Relaxed structures: amorphous SiO2/HfO2 with an oxide layer of 75% Cs and 25% Al

Each slab has the added oxide between SiO2 below and HfO2 above. Learned potentials melted, quenched and relaxed it. DFT then relaxed only its middle, for up to 12 steps.

A slab (Al2Cs6Hf24O102Si24), relaxed in r2SCAN:
158
Lattice="10.5 0 0 0 10.5 0 0 0 30" pbc="T T F"
O 6.786 10.088 5.306
O 1.712 0.873 5.435
O 9.535 0.22 5.512
O 4.285 0.281 5.5
O 4.627 8.132 5.566
O 4.343 5.45 5.813
O 7.779 2.079 5.866
O 3.583 2.873 5.858
O 2.183 6.984 5.881
Si 5.308 9.598 5.917
Si 8.001 0.454 6.044
Si 3.167 1.306 6.067
Si 0.483 0.132 6.246
O 9.868 6.897 6.191
Si 3.774 6.914 6.277
O 8.024 4.979 6.457
O 0.832 9.074 6.52
Si 4.42 4.039 6.641
Si 0.841 7.464 6.669
Si 7.532 3.424 6.789
O 5.934 3.531 6.848
Si 8.569 6.41 7.08
O 7.524 7.674 7.322
O 5.565 9.463 7.514
O 7.997 10.326 7.573
O 0.487 0.898 7.693
O 3.092 1.121 7.672
O 3.866 6.94 7.922
O 8.294 2.97 8.141
Si 7.041 9.083 8.076
O 3.903 4.361 8.155
O 1.005 6.893 8.193
Si 1.804 0.98 8.638
O 9.058 6.115 8.59
O 0.52 4.512 9.037
Si 3.947 5.738 9.028
Si 0.075 6.049 9.184
O 1.555 2.213 9.596
O 2.024 10.186 9.619
O 6.938 8.831 9.663
Si 8.01 2.802 9.753
O 5.382 5.865 9.765
O 2.733 6.061 9.996
Si 0.549 3.331 10.119
O 7.347 1.425 10.273
O 6.941 3.909 10.262
O 9.511 2.928 10.435
O 4.457 9.447 10.397
O 0.398 6.585 10.724
Si 5.702 4.737 10.899
Si 2.952 9.74 10.894
O 4.164 4.117 11.046
Si 5.917 8.99 10.951
Si 1.983 6.738 11.233
O 1.317 3.818 11.449
O 2.284 8.32 11.479
Cs 9.558 9.375 11.664
Si 6.776 1.221 11.852
O 5.668 7.71 11.874
O 6.617 10.087 11.898
O 2.929 0.418 12.005
O 5.231 1.776 11.967
Si 2.83 4.146 11.993
O 6.187 5.252 12.336
O 2.482 5.737 12.466
O 8.162 7.08 12.632
Si 6.641 6.787 12.846
Si 3.905 1.462 12.903
O 7.785 1.774 12.913
O 3.125 2.969 13.058
Cs 9.3 4.457 13.374
O 4.214 0.937 14.334
O 6.052 6.829 14.364
Cs 6.256 2.704 15.227
Cs 3.353 9.123 15.685
Cs 8.6 9.842 15.67
O 8.251 6.687 15.816
Cs 3.022 5.021 15.935
Si 6.628 6.727 15.924
O 10.174 4.716 16.529
O 6.039 5.325 16.533
O 0.336 7.814 16.58
O 6.105 8.096 16.63
Al 9.734 6.444 16.668
O 10.143 1.712 16.769
Al 9.464 3.249 17.203
O 7.862 3.329 18.075
O 1.889 10.032 18.328
O 5.082 3.019 18.371
O 2.237 3.507 18.356
O 4.703 6.632 18.445
O 9.871 9.957 18.354
O 4.641 10.146 18.364
O 9.882 6.451 18.453
O 1.969 6.572 18.516
O 7.17 10.151 18.487
Hf 0.495 1.132 18.579
Hf 5.957 4.969 18.623
O 7.226 6.646 18.581
Hf 0.627 8.307 18.59
Hf 5.9 8.358 18.69
O 10.284 3.148 18.788
Hf 5.819 1.227 18.925
Hf 0.791 4.907 18.98
Hf 3.373 3.137 19.938
Hf 3.199 10.09 19.932
Hf 3.365 6.655 19.998
Hf 8.55 10.006 19.969
O 9.62 1.251 20.111
Hf 8.635 3.146 20.061
O 4.471 4.846 20.111
Hf 8.551 6.585 20.056
O 9.704 8.286 20.156
O 4.43 8.416 20.186
O 4.401 1.32 20.285
O 1.878 1.382 20.269
O 7.134 1.489 20.421
O 7.17 4.749 20.363
O 9.739 4.895 20.399
O 1.9 8.386 20.388
O 7.148 8.38 20.441
O 1.987 4.864 20.541
O 3.04 3.118 22.113
O 8.291 3.114 22.109
O 3.041 6.617 22.112
O 8.29 6.613 22.11
O 3.04 10.115 22.112
O 8.29 10.113 22.11
O 0.512 3.114 22.308
O 5.763 3.113 22.307
O 0.513 6.616 22.307
O 5.761 6.613 22.305
O 0.512 10.116 22.308
O 5.761 10.114 22.305
Hf 1.625 1.365 22.596
Hf 6.875 1.364 22.592
Hf 1.625 4.867 22.596
Hf 6.876 4.864 22.592
Hf 1.626 8.366 22.595
Hf 6.875 8.364 22.593
Hf 4.29 3.114 23.697
Hf 9.538 3.113 23.696
Hf 4.289 6.613 23.696
Hf 9.537 6.613 23.695
Hf 4.289 10.113 23.697
Hf 9.539 10.113 23.697
O 0.183 1.363 24.12
O 2.991 1.367 24.07
O 5.434 1.364 24.118
O 8.241 1.367 24.067
O 0.182 4.864 24.118
O 2.991 4.87 24.072
O 5.434 4.863 24.118
O 8.241 4.865 24.068
O 0.183 8.364 24.12
O 2.992 8.367 24.071
O 5.434 8.363 24.116
O 8.241 8.365 24.068

A slab (Al2Cs6Hf24O102Si24), relaxed in r2SCAN:
158
Lattice="10.5 0 0 0 10.5 0 0 0 30" pbc="T T F"
O 10.209 9.089 5.344
O 7.659 10.104 5.334
O 9.969 1.146 5.431
O 5.818 1.536 5.449
O 5.078 9.391 5.409
O 4.571 6.675 5.525
O 2.568 8.235 5.544
O 1.618 2.688 5.694
Si 6.171 0 5.91
O 4.926 4.071 5.896
O 2.42 5.132 5.935
Si 9.177 10.267 5.864
Si 4.148 8.184 5.998
O 7.561 3.459 6.083
Si 1.2 8.951 6.058
O 1.77 10.483 6.07
Si 0.911 1.338 6.2
Si 6.017 2.934 6.288
Si 4.015 5.354 6.313
Si 1.333 4.062 6.529
O 10.188 4.301 6.535
Si 8.727 3.839 7.173
O 0.701 8.116 7.362
O 6.209 0.022 7.54
O 9.097 10.41 7.504
O 4.386 8.223 7.621
O 0.667 1.459 7.8
O 5.759 2.565 7.859
O 4.184 5.686 7.922
O 8.077 5.046 8.034
O 8.884 2.545 8.146
O 1.819 3.884 8.05
Si 9.695 1.157 8.39
Si 5.887 1.155 8.65
Si 4.749 7.035 8.681
O 6.361 6.863 8.891
Si 0.97 7.788 8.897
O 1.071 6.172 9.069
Si 7.327 5.664 9.306
Si 1.627 4.703 9.392
O 4.614 0.577 9.509
O 2.255 8.461 9.549
O 6.951 1.566 9.843
O 10.228 8.276 9.88
O 9.807 0.88 9.963
O 6.358 4.681 10.191
O 4.177 7.191 10.161
O 0.521 3.912 10.295
O 2.98 4.695 10.274
O 8.58 5.983 10.304
O 6.31 9.246 10.585
Si 5.031 10.102 10.797
Si 2.951 8.002 11.033
Si 6.785 1.607 11.445
Si 10.434 8.459 11.479
O 3.768 9.357 11.545
Si 9.69 0.897 11.555
Si 6.205 4.552 11.787
Si 3.169 5.085 11.829
Si 0.48 3.704 11.886
Si 8.809 5.896 11.884
O 1.462 8.33 11.894
O 5.478 0.792 11.957
O 8.179 1.088 12.094
O 10.014 9.912 12.092
O 0.107 2.128 12.196
O 6.689 3.065 12.154
O 2.995 6.638 12.165
O 4.672 4.661 12.32
O 9.491 7.33 12.301
O 9.782 4.69 12.435
O 1.933 4.16 12.549
O 7.293 5.6 12.513
Cs 6.881 8.704 13.193
Cs 3.417 1.522 14.069
Cs 1.52 7.946 14.932
Cs 7.778 2.124 14.966
O 5.16 2.909 15.658
O 10.093 9.93 15.734
O 7.192 9.942 16.005
Cs 5.33 6.939 16.36
Al 8.668 9.12 16.377
Cs 9.839 4.704 16.549
O 8.532 7.408 16.786
O 4.578 10.226 16.998
Al 6.281 10.338 17.443
Hf 0.031 0.327 17.515
O 9.285 1.908 17.502
Hf 5.062 3.333 17.474
O 3.719 4.792 17.602
O 6.569 4.653 17.841
O 1.69 1.469 18.004
O 1.48 9.394 18.033
O 9.046 9.547 18.097
O 6.621 1.508 18.237
Hf 3.336 0.055 18.466
O 6.533 8.839 18.496
O 1.316 5.345 18.612
O 4.077 1.938 18.712
Hf 8.503 7.712 18.818
O 8.762 5.623 19.146
O 3.514 8.588 19.226
Hf 8.626 1.881 19.413
Hf 3.299 5.195 19.472
O 10.216 0.691 19.66
O 4.946 6.459 19.658
Hf 6.643 5.159 19.751
O 10.283 7.574 19.77
Hf 1.25 2.003 19.931
O 10.158 3.32 19.916
O 5.002 3.867 19.913
Hf 1.53 8.637 19.908
Hf 0.095 5.402 20.047
Hf 5.659 1.772 20.092
Hf 5.396 8.458 20.077
O 4.85 10.454 20.061
O 2.175 0.122 20.439
O 7.447 3.341 20.416
O 7.246 7.204 20.421
O 7.479 0.522 20.463
O 2.299 3.674 20.496
O 2.217 6.821 20.523
O 0.949 1.829 22.093
O 6.2 1.831 22.097
O 0.954 5.332 22.095
O 6.203 5.33 22.096
O 0.952 8.834 22.096
O 6.203 8.833 22.097
O 3.478 1.831 22.295
O 8.728 1.83 22.292
O 3.482 5.329 22.293
O 8.731 5.331 22.29
O 3.481 8.831 22.293
O 8.729 8.831 22.299
Hf 2.367 0.08 22.578
Hf 7.617 0.081 22.582
Hf 2.367 3.581 22.579
Hf 7.617 3.58 22.579
Hf 2.369 7.08 22.579
Hf 7.618 7.08 22.581
Hf 4.952 1.83 23.684
Hf 10.204 1.829 23.68
Hf 4.955 5.329 23.683
Hf 10.204 5.329 23.68
Hf 4.955 8.831 23.682
Hf 10.207 8.829 23.684
O 1.002 0.081 24.052
O 3.809 0.081 24.106
O 6.251 0.082 24.055
O 9.061 0.082 24.108
O 0.999 3.58 24.05
O 3.808 3.581 24.108
O 6.25 3.579 24.053
O 9.059 3.58 24.103
O 1.002 7.082 24.051
O 3.811 7.081 24.105
O 6.251 7.079 24.053
O 9.06 7.078 24.107

A slab (Al2Cs6Hf24O102Si24), relaxed in r2SCAN:
158
Lattice="10.5 0 0 0 10.5 0 0 0 30" pbc="T T F"
O 7.376 3.233 5.1
O 6.539 0.26 5.508
Si 7.037 1.801 5.885
O 9.09 5.178 6
Si 7.638 4.477 6.141
O 6.461 5.6 6.054
O 8.537 1.467 6.413
O 4.227 7.091 6.514
O 10.352 9.984 6.47
O 5.668 2.308 6.625
O 6.605 8.215 6.573
O 0.634 2.072 6.693
O 10.481 7.232 6.728
Si 6.073 9.755 6.725
Si 5.798 6.813 6.883
O 4.453 9.65 6.862
Si 9.944 0.983 7
O 2.06 8.692 6.995
O 3.15 3.108 7.09
O 0.946 4.693 7.102
Si 10.15 5.696 7.126
Si 0.469 8.68 7.245
Si 3.575 8.362 7.332
Si 1.544 3.213 7.431
O 7.687 3.846 7.639
Si 4.573 2.698 7.751
O 6.627 10.364 8.14
O 5.784 6.479 8.491
O 9.738 0.863 8.6
O 9.519 5.755 8.619
O 4.537 1.378 8.707
O 5.279 3.87 8.666
O 0.088 8.867 8.828
O 3.736 7.984 8.921
O 1.504 2.949 9.019
Si 6.876 3.673 9.024
Si 5.978 0.838 9.272
O 6.951 2.124 9.561
Si 4.73 6.916 9.638
Si 10.367 10.296 9.639
O 1.281 0.471 10.125
O 7.593 4.641 10.105
Si 8.964 5.568 10.124
Si 1.697 2.04 10.364
O 3.915 5.706 10.358
O 5.708 10.447 10.573
O 5.586 7.635 10.79
O 3.203 2.103 10.934
O 8.592 6.924 10.931
O 9.384 10.147 10.882
O 10.105 4.87 10.987
O 0.748 2.699 11.494
Si 3.61 5.294 11.916
Si 0.617 4.204 12.054
O 2.008 5.077 12.064
Si 5.87 0.086 12.169
O 4.34 3.92 12.404
Si 5.513 7.56 12.4
Si 8.901 10.334 12.445
O 7.393 0.508 12.49
Si 3.711 2.344 12.493
Si 8.419 7.256 12.525
O 5.026 1.348 12.7
O 4.231 6.589 12.771
O 6.874 6.842 12.939
O 8.543 8.8 12.853
O 5.402 9.145 12.857
Cs 1.818 9.567 13.302
O 9.873 0.53 13.436
Cs 7.414 3.402 13.45
O 9.569 6.556 13.387
O 10.424 4.195 13.517
O 2.657 2.045 13.581
Si 10.139 5.499 14.523
O 1.031 5.859 15.207
O 8.918 5.228 15.54
Cs 0.806 2.279 15.704
Cs 4.448 5.071 16.029
Cs 8.387 9.95 16.099
Cs 4.263 10.375 16.09
Al 1.228 6.83 16.706
O 2.78 7.593 16.719
O 3.239 2.408 16.812
Al 8.545 6.477 16.797
O 7.018 7.296 16.756
O 10.056 7.478 16.783
O 1.286 6.241 18.42
O 8.581 6.162 18.529
O 4.883 8.858 18.453
O 8.377 1.041 18.602
O 1.251 1.07 18.605
O 5.025 1.091 18.616
O 8.372 3.519 18.619
O 1.24 3.563 18.578
O 5.054 3.619 18.579
O 4.84 6.344 18.618
Hf 3.131 2.416 18.705
O 8.39 8.748 18.668
O 1.324 8.785 18.663
Hf 3.171 7.688 18.8
Hf 6.534 7.651 18.785
Hf 10.127 7.724 19.049
Hf 6.644 2.417 19.096
Hf 10.116 2.4 19.105
Hf 1.391 4.982 20.094
Hf 4.881 4.992 20.118
Hf 1.412 10.258 20.134
Hf 4.863 10.257 20.12
O 3.136 3.917 20.219
Hf 8.383 4.962 20.166
Hf 8.342 10.204 20.159
O 3.164 9.126 20.29
O 6.578 9.126 20.307
O 3.13 1.133 20.529
O 6.651 3.857 20.51
O 10.121 3.868 20.492
O 3.037 6.421 20.508
O 6.702 6.398 20.473
O 10.116 9.171 20.47
O 6.662 1.142 20.64
O 10.103 1.156 20.642
O 10.156 6.399 20.591
O 1.378 0.006 22.261
O 4.886 0.007 22.259
O 8.377 0.008 22.261
O 1.383 5.255 22.264
O 4.877 5.256 22.263
O 8.38 5.26 22.258
O 8.381 2.536 22.445
O 1.379 2.531 22.461
O 4.883 2.531 22.454
O 1.383 7.781 22.456
O 4.88 7.783 22.452
O 8.38 7.783 22.453
Hf 3.13 1.418 22.744
Hf 6.633 1.416 22.743
Hf 10.128 1.418 22.744
Hf 3.131 6.666 22.748
Hf 6.629 6.668 22.743
Hf 10.13 6.669 22.744
Hf 1.38 4.004 23.848
Hf 4.882 4 23.845
Hf 8.38 4.002 23.84
Hf 1.381 9.252 23.844
Hf 4.882 9.252 23.843
Hf 8.379 9.253 23.845
O 3.131 0.045 24.212
O 6.63 0.044 24.219
O 10.125 0.045 24.216
O 3.13 5.294 24.222
O 6.629 5.293 24.214
O 10.129 5.296 24.215
O 3.132 2.853 24.271
O 6.635 2.851 24.268
O 10.126 2.854 24.271
O 3.132 8.104 24.271
O 6.629 8.102 24.27
O 10.13 8.104 24.27

A slab (Al2Cs6Hf24O102Si24), relaxed in r2SCAN:
158
Lattice="10.5 0 0 0 10.5 0 0 0 30" pbc="T T F"
O 6.931 1.698 5.185
O 6.355 4.455 5.415
O 7.755 9.486 5.409
O 8.863 3.273 5.534
O 6.727 7.056 5.684
Si 7.271 3.165 5.829
O 9.401 7.14 5.772
Si 6.895 0.259 5.987
O 0.881 2.665 6.022
O 5.298 10.439 5.989
O 4.234 6.1 6.099
Si 8.002 7.991 6.071
Si 5.842 5.8 6.23
O 1.516 6.285 6.238
O 3.029 1.208 6.607
O 3.01 3.944 6.629
Si 10.006 3.238 6.671
Si 2.876 5.554 6.823
Si 10.464 6.344 6.778
Si 2.219 2.569 6.941
O 10.113 4.796 7.117
Si 4.367 0.51 7.192
O 7.133 3.147 7.442
O 7.339 0.576 7.545
O 8.03 8.326 7.655
O 6.109 5.636 7.817
O 9.803 2.257 7.99
O 5.075 1.674 8.095
O 10.271 7.116 8.202
O 4.183 9.731 8.154
Si 6.678 1.872 8.312
O 2.779 5.827 8.422
O 1.797 2.549 8.521
Si 8.895 7.682 8.86
Si 0.355 2.326 9.225
Si 6.477 5.717 9.393
O 7.779 6.698 9.535
Si 4.172 9.45 9.722
Si 3.458 6.384 9.808
O 6.856 1.731 9.901
O 3.584 7.988 9.88
O 5.008 5.978 10.038
O 0.407 0.993 10.145
O 9.415 8.638 10.062
O 10.413 3.536 10.201
O 6.965 4.453 10.274
O 5.62 9.902 10.389
O 3.085 10.392 10.459
O 2.484 5.886 10.976
Si 6.17 0.807 11.059
Si 9.799 8.446 11.628
Si 0.506 0.845 11.755
Si 10.129 3.643 11.793
O 4.692 1.356 11.869
Si 7.132 4.5 11.913
O 0.378 7.261 11.884
Si 3.377 0.338 11.974
O 8.7 4.179 12.218
O 10.436 9.886 12.173
O 7.089 0.939 12.335
Si 1.514 6.084 12.275
O 1.998 1.062 12.401
O 10.23 2.116 12.429
O 0.715 4.634 12.429
O 6.932 6.022 12.481
O 8.464 8.226 12.493
O 6.214 3.451 12.639
O 3.718 9.621 12.961
Si 7.341 7.365 13.348
Al 5.809 1.868 13.427
O 5.923 8.208 13.381
O 2.235 6.337 13.638
Si 4.951 9.329 14.04
O 5.682 0.213 14.299
Cs 8.611 0.552 14.791
O 5.2 2.648 14.846
Cs 2.204 3.224 14.849
O 7.871 7.111 14.812
Cs 4.822 5.672 14.937
Cs 0.645 8.097 15.038
O 4.239 8.783 15.422
Cs 9.057 4.645 15.694
O 1.98 0.443 15.985
Al 5.41 2.437 16.553
Hf 3.489 10.042 16.817
O 7.077 2.867 17
O 4.847 0.81 17.098
O 0.393 2.672 17.117
O 4.255 3.583 17.233
Cs 7.232 8.633 17.449
O 10.111 9.662 17.445
Hf 0.757 0.793 17.558
O 2.202 9.793 18.369
O 1.881 7.098 18.613
O 9.144 4.415 18.745
O 9.339 7.219 18.714
O 9.207 1.767 18.798
O 2.072 1.789 18.92
Hf 7.533 3.12 18.903
O 2.035 4.398 18.912
Hf 0.456 8.397 18.967
Hf 3.702 3.24 19.066
O 5.628 2.304 19.159
Hf 0.326 3.378 19.204
O 6.979 4.957 19.731
O 7.381 10.224 19.997
O 4.164 10.088 20.144
O 0.385 10.163 20.121
O 4.119 4.862 20.17
Hf 2.126 6.011 20.246
Hf 8.989 5.985 20.184
Hf 2.406 0.442 20.403
Hf 9.104 0.68 20.448
Hf 5.724 0.766 20.422
O 0.28 4.987 20.538
Hf 5.574 6.225 20.526
O 7.34 7.246 20.848
O 3.877 7.291 20.834
O 0.475 7.487 20.825
O 3.757 2.02 20.874
O 0.254 2.173 20.87
O 7.531 2.161 20.859
O 2.131 0.915 22.49
O 5.634 0.915 22.489
O 9.129 0.909 22.487
O 2.126 6.164 22.487
O 5.632 6.166 22.485
O 9.135 6.159 22.485
O 2.132 3.44 22.678
O 5.631 3.442 22.676
O 9.131 3.435 22.681
O 2.132 8.69 22.679
O 5.631 8.692 22.676
O 9.133 8.686 22.678
Hf 0.382 2.321 22.97
Hf 3.881 2.325 22.971
Hf 7.38 2.322 22.971
Hf 0.381 7.57 22.971
Hf 3.88 7.576 22.968
Hf 7.38 7.573 22.966
Hf 2.131 4.908 24.069
Hf 5.631 4.909 24.067
Hf 9.131 4.907 24.07
Hf 2.132 10.157 24.071
Hf 5.632 10.158 24.07
Hf 9.131 10.155 24.07
O 0.379 0.947 24.442
O 3.882 0.949 24.441
O 7.382 0.949 24.445
O 0.379 6.197 24.446
O 3.88 6.2 24.437
O 7.381 6.2 24.438
O 0.383 3.756 24.496
O 3.882 3.759 24.496
O 7.378 3.759 24.496
O 0.382 9.006 24.498
O 3.882 9.008 24.497
O 7.38 9.007 24.493

A slab (Al2Cs6Hf24O102Si24), relaxed in r2SCAN:
158
Lattice="10.5 0 0 0 10.5 0 0 0 30" pbc="T T F"
O 0.493 5.216 5.095
O 2.573 7.153 5.282
O 10.473 7.84 5.537
O 10.097 2.412 5.698
Si 1.056 6.641 5.72
O 5.292 7.533 5.802
O 3.752 9.564 5.835
O 7.954 8.522 5.948
Si 0.107 3.94 6.087
Si 3.743 7.962 6.135
O 7.368 5.939 6.162
O 5.491 1.182 6.301
Si 6.806 7.455 6.418
O 10.063 10.273 6.425
Si 9.496 8.738 6.49
O 2.925 1.389 6.573
Si 4.159 0.345 6.727
O 8.011 1.134 6.835
Si 9.605 1.288 6.806
O 1.523 3.655 6.791
O 6.892 3.44 6.955
O 9.396 4.462 7.024
Si 6.64 1.864 7.232
Si 7.82 4.749 7.188
O 1.114 6.364 7.312
Si 2.595 2.684 7.464
O 3.295 7.754 7.699
O 3.906 3.559 7.783
O 6.683 7.696 8.03
O 9.544 8.254 8.051
O 10.08 1.79 8.3
O 5.128 5.672 8.251
O 4.412 10.347 8.263
Si 2.109 6.927 8.444
O 0.992 10.114 8.561
O 7.615 5.301 8.706
O 6.284 1.548 8.797
O 2.072 2.208 8.9
Si 4.027 4.717 8.904
Si 6.416 6.373 8.914
Si 0.886 1.143 9.117
O 2.719 5.608 9.172
Si 0.119 8.862 9.169
Si 5.219 0.501 9.523
O 1.228 7.742 9.502
O 4.708 4.15 10.252
O 6.035 6.781 10.43
O 5.969 9.906 10.437
O 4.202 1.275 10.532
O 9.978 9.359 10.595
O 0.845 0.949 10.702
Cs 8.559 2.795 10.926
O 0.025 4.812 10.967
O 3.493 7.42 11.597
Si 0.486 10.169 11.703
Si 4.303 4.268 11.821
O 2.726 4.375 11.825
Si 5.059 7.039 11.754
Si 1.14 4.736 12.062
Si 6.242 9.779 12.085
Si 4.144 1.43 12.164
Cs 8.874 7.066 12.161
O 1.421 8.951 12.208
O 4.819 2.895 12.534
O 5.094 5.548 12.479
O 5.861 8.215 12.517
O 7.69 10.157 12.511
O 2.651 1.424 12.748
O 1.291 6.267 12.744
O 5.076 0.259 12.777
Si 2.296 7.608 12.802
O 0.127 0.657 12.957
O 0.748 3.378 13
Si 1.212 1.869 13.43
O 2.882 7.811 14.238
Cs 7.633 1.528 14.701
O 1.314 1.784 15.001
O 9.745 0.382 16.45
Al 0.282 1.861 16.412
O 9.628 3.183 16.479
Cs 4.248 6.096 16.56
Cs 2.822 9.915 16.638
Cs 9.401 6.646 16.872
O 1.394 1.718 17.713
Al 8.755 3.29 17.974
O 7.632 8.984 17.987
Hf 8.778 0.063 18.095
O 7.692 1.779 18.086
O 7.634 4.618 18.163
O 10.003 3.221 19.288
O 3.219 6.338 19.286
O 0.202 6.48 19.419
O 10.324 10.475 19.364
O 5.217 3.307 19.532
O 5.321 10.292 19.493
O 2.625 10.472 19.488
O 5.931 6.81 19.594
Hf 1.424 1.488 19.652
O 2.372 3.386 19.689
Hf 6.347 1.596 19.821
Hf 6.666 8.723 19.825
Hf 6.676 4.871 19.918
Hf 1.745 5.24 19.941
O 7.804 0.149 20.232
O 7.572 2.975 20.646
O 8.412 8.292 20.721
O 8.344 5.339 20.933
Hf 4.205 6.836 21.068
Hf 9.736 6.832 21.097
Hf 3.847 10.233 21.062
Hf 3.905 3.286 21.198
Hf 9.404 3.461 21.159
Hf 9.538 10.106 21.186
O 3.082 8.423 21.261
O 2.824 1.574 21.401
O 10.449 1.557 21.484
O 2.957 5.16 21.534
O 5.388 1.551 21.582
O 0.314 4.997 21.591
O 5.478 5 21.603
O 5.597 8.578 21.573
O 0.24 8.57 21.659
O 4.309 3.304 23.272
O 9.561 3.299 23.262
O 4.309 6.8 23.273
O 9.558 6.798 23.263
O 4.309 10.3 23.27
O 9.56 10.298 23.266
O 1.59 3.296 23.466
O 6.84 3.297 23.457
O 1.59 6.799 23.468
O 6.836 6.795 23.464
O 1.589 10.297 23.469
O 6.839 10.297 23.456
Hf 5.724 1.546 23.747
Hf 0.477 5.047 23.748
Hf 5.724 8.547 23.75
Hf 0.477 1.546 23.751
Hf 5.722 5.045 23.755
Hf 0.476 8.546 23.751
Hf 8.312 3.294 24.847
Hf 8.313 6.793 24.849
Hf 8.31 10.295 24.848
Hf 3.062 3.297 24.858
Hf 3.062 6.797 24.859
Hf 3.063 10.297 24.857
O 9.608 1.549 25.222
O 4.359 1.55 25.224
O 4.359 5.048 25.234
O 9.608 5.044 25.219
O 4.361 8.549 25.228
O 9.609 8.543 25.222
O 1.917 1.547 25.283
O 7.166 1.544 25.271
O 1.916 5.048 25.278
O 7.167 5.043 25.277
O 1.918 8.547 25.282
O 7.168 8.548 25.271

A slab (Al2Cs6Hf24O102Si24), relaxed in r2SCAN:
158
Lattice="10.5 0 0 0 10.5 0 0 0 30" pbc="T T F"
O 1.396 0.926 5.298
O 4.021 1.155 5.34
O 2.792 8.955 5.345
O 6.609 2.054 5.494
O 0.823 3.657 5.604
O 9.337 1.757 5.746
Si 2.76 0.124 5.759
O 4.261 6.503 5.795
O 4.731 3.863 5.869
Si 0.438 2.083 5.989
Si 5.057 2.26 6.026
O 1.676 6.366 6.193
Si 2.963 7.455 6.176
O 9.622 5.495 6.405
Si 7.914 2.068 6.499
Si 0.707 5.04 6.542
Si 5.08 5.308 6.594
O 6.716 5.609 6.606
O 8.079 3.522 7.203
Si 8.201 5.135 7.175
O 2.84 0.066 7.378
O 0.707 1.94 7.571
O 5.08 1.998 7.639
O 7.493 1.018 7.689
O 3.342 8.028 7.653
O 5.368 9.921 7.953
O 1.086 4.467 8.055
O 4.499 5.243 8.123
Si 3.788 9.513 8.146
Si 6.01 0.874 8.368
O 8.447 5.785 8.632
Si 0.792 3.009 8.773
O 9.353 8.148 9.005
O 9.761 0.318 9.639
O 9.863 2.977 9.588
Si 4.367 5.593 9.74
Si 9.255 6.671 9.716
O 3.212 9.542 9.658
O 5.949 1.242 9.923
O 1.87 2.43 9.857
Si 9.17 9.37 10.048
O 3.467 6.898 10.114
O 5.39 8.567 10.246
O 5.865 5.884 10.316
O 7.593 9.546 10.254
Si 9.579 1.667 10.517
O 0.163 6.565 10.554
Si 3.818 8.388 10.617
O 3.753 4.446 10.711
O 8.3 6.415 10.995
O 8.175 1.732 11.288
Si 6.456 9.092 11.31
Si 6.59 1.378 11.391
Si 1.797 1.901 11.411
Si 6.816 6.299 11.541
O 9.687 8.888 11.488
O 0.185 1.701 11.712
O 1.604 8.494 11.694
O 2.484 0.526 11.842
Si 0.233 7.63 11.881
O 5.941 2.609 12.156
O 3.894 8.865 12.185
O 6.311 10.469 12.185
Si 3.154 4.482 12.27
O 6.614 7.771 12.275
O 2.317 3.063 12.385
Si 2.446 9.566 12.61
O 6.779 5.162 12.679
O 2.323 5.697 12.774
Cs 9.98 4.406 13.088
Si 5.97 3.834 13.214
O 4.423 4.273 13.339
O 10.29 7.151 13.304
O 2.147 9.622 14.144
Cs 9.678 10.368 14.222
O 6.747 3.479 14.54
Cs 4.147 7.165 14.547
O 6.914 0.948 15.707
Cs 3.522 1.169 15.862
Cs 0.796 6.955 15.969
Al 6.942 2.663 16.094
Cs 7.502 6.123 16.051
O 8.658 8.956 16.699
Hf 6.945 9.829 16.767
O 8.369 3.284 16.897
O 5.246 8.811 16.875
O 5.538 3.134 17.012
O 2.97 7.578 18.311
Al 4.464 8.549 18.42
O 7.345 7.524 18.51
O 0.12 2.47 18.636
O 0.053 4.981 18.623
O 7.229 10.378 18.589
O 3.32 2.396 18.652
O 3.371 4.931 18.653
O 0.024 7.686 18.665
O 0.055 10.202 18.743
Hf 8.897 3.73 18.759
Hf 5.063 3.756 18.796
O 6.956 4.753 18.78
O 3.449 10.027 18.752
Hf 8.834 8.823 18.965
Hf 1.726 3.599 19.175
Hf 1.639 8.902 19.189
O 5.085 7.521 19.771
O 5.439 2.219 20.015
O 8.527 2.187 20.012
Hf 6.974 6.342 20.092
Hf 3.54 1 20.187
Hf 10.439 1.105 20.175
Hf 3.442 6.331 20.15
Hf 10.438 6.312 20.234
Hf 6.935 0.892 20.308
O 8.763 7.492 20.534
O 1.72 2.211 20.594
O 8.786 4.964 20.592
O 5.147 5.074 20.628
O 1.729 7.498 20.595
O 1.706 4.964 20.683
O 8.743 10.198 20.672
O 1.752 10.252 20.701
O 5.224 10.302 20.733
O 3.484 0.902 22.338
O 6.974 0.902 22.339
O 10.474 0.902 22.336
O 3.482 6.15 22.337
O 6.976 6.152 22.337
O 10.479 6.153 22.336
O 3.481 3.621 22.527
O 6.983 3.622 22.529
O 10.479 3.622 22.525
O 3.478 8.872 22.536
O 6.972 8.871 22.538
O 10.474 8.873 22.539
Hf 1.73 4.736 22.814
Hf 5.231 4.739 22.814
Hf 8.73 4.736 22.815
Hf 1.726 9.984 22.82
Hf 5.226 9.989 22.825
Hf 8.723 9.985 22.822
Hf 3.478 2.15 23.921
Hf 10.477 2.149 23.919
Hf 6.978 2.151 23.923
Hf 3.477 7.396 23.925
Hf 6.973 7.396 23.926
Hf 10.475 7.396 23.925
O 1.726 0.85 24.292
O 5.227 0.854 24.302
O 8.724 0.851 24.295
O 1.727 3.292 24.339
O 5.229 3.296 24.34
O 8.731 3.294 24.345
O 1.726 6.097 24.292
O 5.227 6.099 24.296
O 8.727 6.099 24.294
O 1.726 8.539 24.348
O 8.722 8.54 24.35
O 5.223 8.543 24.354
